Relaxed structures: I-42m Cu2WS4(001) on F-43m GaAs(110)

3 cells of Cu2WS4(001) on 4 of GaAs(110), with [1-10] along [1-10]; the film is strained by +4.7% and −1.3% in the plane and −1.7% along its normal. The learned potential PET-MAD placed the film on the substrate, for up to three pairs of terminations. DFT then relaxed up to 6 Å on each side of the interface, with the rest of the substrate held and the rest of the film rigid, and the same atoms of each slab alone.

The interface (48 As, 24 Cu, 48 Ga, 48 S and 12 W atoms), relaxed in r2SCAN+rVV10:
180
Lattice="-7.9899 0 0 -3.9949 -11.2994 0 0 0 56" pbc="T T F"
As -7.998 -10.071 6.903
As -4.003 -10.071 6.903
As -7.998 -4.421 6.903
As -4.003 -4.421 6.903
Ga -9.995 -8.879 7.572
Ga -6 -8.879 7.572
Ga -6 -3.229 7.572
Ga -2.005 -3.229 7.572
Ga -7.991 -11.285 9.056
Ga -3.996 -11.285 9.056
Ga -7.991 -5.635 9.056
Ga -3.996 -5.635 9.056
As -9.99 -7.053 9.156
As -5.995 -7.053 9.156
As -5.995 -1.403 9.156
As -2 -1.403 9.156
As -7.991 -9.912 11.122
As -3.996 -9.912 11.122
As -7.991 -4.263 11.122
As -3.996 -4.263 11.122
Ga -9.988 -8.489 11.154
Ga -5.992 -8.489 11.154
Ga -5.992 -2.839 11.154
Ga -1.998 -2.839 11.154
As -9.987 -7.062 13.135
As -5.992 -7.062 13.135
Ga -7.99 -5.65 13.135
Ga -3.995 -5.65 13.135
As -5.992 -1.412 13.135
As -1.998 -1.412 13.135
Ga -3.995 0 13.135
Ga 0 0 13.135
As -7.99 -9.887 15.133
As -3.995 -9.887 15.133
Ga -9.987 -8.475 15.133
Ga -5.992 -8.475 15.133
As -7.99 -4.237 15.133
As -3.995 -4.237 15.133
Ga -5.992 -2.825 15.133
Ga -1.998 -2.825 15.133
As -9.987 -7.062 17.13
As -5.992 -7.062 17.13
Ga -7.99 -5.65 17.13
Ga -3.995 -5.65 17.13
As -5.992 -1.412 17.13
As -1.998 -1.412 17.13
Ga -3.995 0 17.13
Ga 0 0 17.13
As -7.99 -9.887 19.128
As -3.995 -9.887 19.128
Ga -9.987 -8.475 19.128
Ga -5.992 -8.475 19.128
As -7.99 -4.237 19.128
As -3.995 -4.237 19.128
Ga -5.992 -2.825 19.128
Ga -1.998 -2.825 19.128
As -9.987 -7.062 21.125
As -5.992 -7.062 21.125
Ga -7.99 -5.65 21.125
Ga -3.995 -5.65 21.125
As -5.992 -1.412 21.125
As -1.998 -1.412 21.125
Ga -3.995 0 21.125
Ga 0 0 21.125
As -7.99 -9.887 23.123
As -3.995 -9.887 23.123
Ga -9.987 -8.475 23.123
Ga -5.992 -8.475 23.123
As -7.99 -4.237 23.123
As -3.995 -4.237 23.123
Ga -5.992 -2.825 23.123
Ga -1.998 -2.825 23.123
As -9.987 -7.056 25.112
As -5.992 -7.056 25.112
Ga -7.99 -5.64 25.113
Ga -3.995 -5.637 25.122
As -5.991 -1.447 25.133
As -1.999 -1.447 25.133
Ga -7.99 -0.031 25.087
Ga -3.995 -0.035 25.083
As -7.989 -9.875 27.046
As -3.995 -9.85 27.044
Ga -9.973 -8.459 27.121
Ga -6.006 -8.459 27.121
As -7.99 -4.215 27.131
As -3.995 -4.246 27.167
Ga -5.985 -2.806 27.195
Ga -2.005 -2.806 27.195
Ga -7.989 -0.33 28.644
Ga -7.989 -6.034 28.722
Ga -3.994 -0.296 28.722
Ga -3.994 -6.101 28.752
As -9.956 -7.317 29.269
As -6.021 -7.317 29.27
As -5.999 -1.528 29.295
As -1.99 -1.528 29.296
S -7.987 -9.845 31.463
S -3.992 -9.516 31.487
S -3.992 -5.706 31.682
S -7.987 -5.611 31.669
S -3.992 -2.129 31.955
S -7.987 -2.011 31.962
Cu -9.994 -9.612 32.703
Cu -5.979 -9.612 32.703
W -3.991 -7.681 32.779
Cu -9.998 -5.764 32.888
Cu -5.976 -5.764 32.888
W -3.992 -0.184 33.008
W -7.987 -3.894 33.113
Cu -5.981 -2.045 33.177
Cu -2.002 -2.045 33.177
S -10.155 -7.736 34.058
S -5.818 -7.736 34.058
S -5.842 -0.03 34.255
S -2.141 -0.03 34.255
S -6.135 -3.999 34.367
S -1.848 -3.999 34.367
S -3.991 -9.629 36.702
S -7.989 -9.516 36.696
S -7.986 -5.862 36.702
S -3.994 -5.75 36.696
S -3.991 -2.096 36.702
S -7.989 -1.983 36.696
Cu -9.985 -9.576 37.924
Cu -5.992 -9.575 37.921
Cu -9.987 -5.809 37.921
Cu -5.99 -5.81 37.924
Cu -5.992 -2.042 37.921
Cu -1.995 -2.043 37.924
W -7.989 -7.691 37.973
W -3.994 -3.925 37.973
W -7.989 -0.158 37.973
S -9.836 -7.692 39.231
S -6.143 -7.693 39.234
S -5.841 -3.926 39.231
S -2.148 -3.926 39.234
S -6.143 -0.16 39.234
S -1.846 -0.159 39.231
S -7.986 -9.629 41.669
S -3.994 -9.516 41.663
S -3.991 -5.862 41.669
S -7.989 -5.75 41.663
S -7.986 -2.096 41.669
S -3.994 -1.983 41.663
Cu -9.987 -9.575 42.888
Cu -5.99 -9.576 42.891
W -3.994 -7.691 42.939
Cu -9.985 -5.81 42.891
Cu -5.992 -5.809 42.888
W -7.989 -3.925 42.939
Cu -5.99 -2.043 42.891
Cu -1.997 -2.042 42.888
W -3.994 -0.158 42.939
S -10.138 -7.693 44.201
S -5.841 -7.692 44.198
S -6.143 -3.926 44.201
S -1.846 -3.926 44.198
S -5.841 -0.159 44.198
S -2.148 -0.16 44.201
S -3.996 -9.627 46.694
S -7.99 -9.526 46.693
S -7.991 -5.861 46.694
S -3.995 -5.759 46.693
S -3.996 -2.094 46.694
S -7.99 -1.993 46.693
Cu -9.985 -9.579 47.911
Cu -5.991 -9.575 47.912
Cu -9.986 -5.808 47.912
Cu -5.99 -5.813 47.911
Cu -5.991 -2.042 47.912
Cu -1.995 -2.046 47.911
W -7.99 -7.694 47.968
W -3.995 -3.927 47.968
W -7.99 -0.161 47.968
S -9.825 -7.695 49.237
S -6.16 -7.695 49.244
S -5.83 -3.928 49.237
S -2.165 -3.929 49.244
S -6.16 -0.162 49.244
S -1.835 -0.162 49.237

The strained slab of I-42m Cu2WS4(001) alone (24 Cu, 48 S and 12 W atoms), relaxed in r2SCAN+rVV10:
84
Lattice="-7.9899 0 0 -3.9949 -11.2994 0 0 0 30.72" pbc="T T F"
S -7.991 -9.663 6.575
S -3.994 -9.575 6.572
S -3.996 -5.897 6.575
S -7.989 -5.808 6.572
S -7.991 -2.131 6.575
S -3.994 -2.042 6.572
Cu -9.986 -9.615 7.812
Cu -5.987 -9.624 7.811
W -3.995 -7.736 7.835
Cu -9.982 -5.857 7.811
Cu -5.991 -5.849 7.812
W -7.99 -3.969 7.835
Cu -5.987 -2.091 7.811
Cu -1.996 -2.082 7.812
W -3.995 -0.203 7.835
S -10.155 -7.738 9.122
S -5.827 -7.737 9.117
S -6.16 -3.971 9.122
S -1.832 -3.97 9.117
S -5.827 -0.204 9.117
S -2.165 -0.205 9.122
S -3.992 -9.672 11.606
S -7.99 -9.56 11.6
S -7.987 -5.906 11.606
S -3.995 -5.793 11.6
S -3.992 -2.139 11.606
S -7.99 -2.027 11.6
Cu -9.986 -9.62 12.828
Cu -5.993 -9.619 12.825
Cu -9.988 -5.853 12.825
Cu -5.991 -5.854 12.828
Cu -5.993 -2.086 12.825
Cu -1.996 -2.087 12.828
W -7.99 -7.735 12.877
W -3.995 -3.969 12.877
W -7.99 -0.202 12.877
S -9.836 -7.736 14.135
S -6.144 -7.737 14.138
S -5.842 -3.97 14.135
S -2.149 -3.97 14.138
S -6.144 -0.204 14.138
S -1.847 -0.203 14.135
S -7.987 -9.672 16.573
S -3.995 -9.56 16.567
S -3.992 -5.906 16.573
S -7.99 -5.793 16.567
S -7.987 -2.139 16.573
S -3.995 -2.027 16.567
Cu -9.988 -9.619 17.792
Cu -5.991 -9.62 17.795
W -3.995 -7.735 17.843
Cu -9.986 -5.854 17.795
Cu -5.993 -5.853 17.792
W -7.99 -3.969 17.843
Cu -5.991 -2.087 17.795
Cu -1.998 -2.086 17.792
W -3.995 -0.202 17.843
S -10.139 -7.737 19.105
S -5.842 -7.736 19.102
S -6.144 -3.97 19.105
S -1.847 -3.97 19.102
S -5.842 -0.203 19.102
S -2.149 -0.204 19.105
S -3.996 -9.671 21.599
S -7.991 -9.57 21.597
S -7.991 -5.905 21.599
S -3.996 -5.803 21.597
S -3.997 -2.138 21.599
S -7.991 -2.037 21.597
Cu -9.986 -9.623 22.815
Cu -5.992 -9.618 22.816
Cu -9.987 -5.852 22.816
Cu -5.991 -5.857 22.815
Cu -5.992 -2.085 22.816
Cu -1.996 -2.09 22.815
W -7.991 -7.738 22.872
W -3.996 -3.971 22.872
W -7.991 -0.205 22.872
S -9.826 -7.739 24.141
S -6.161 -7.739 24.148
S -5.831 -3.972 24.141
S -2.166 -3.973 24.148
S -6.161 -0.206 24.148
S -1.836 -0.206 24.141
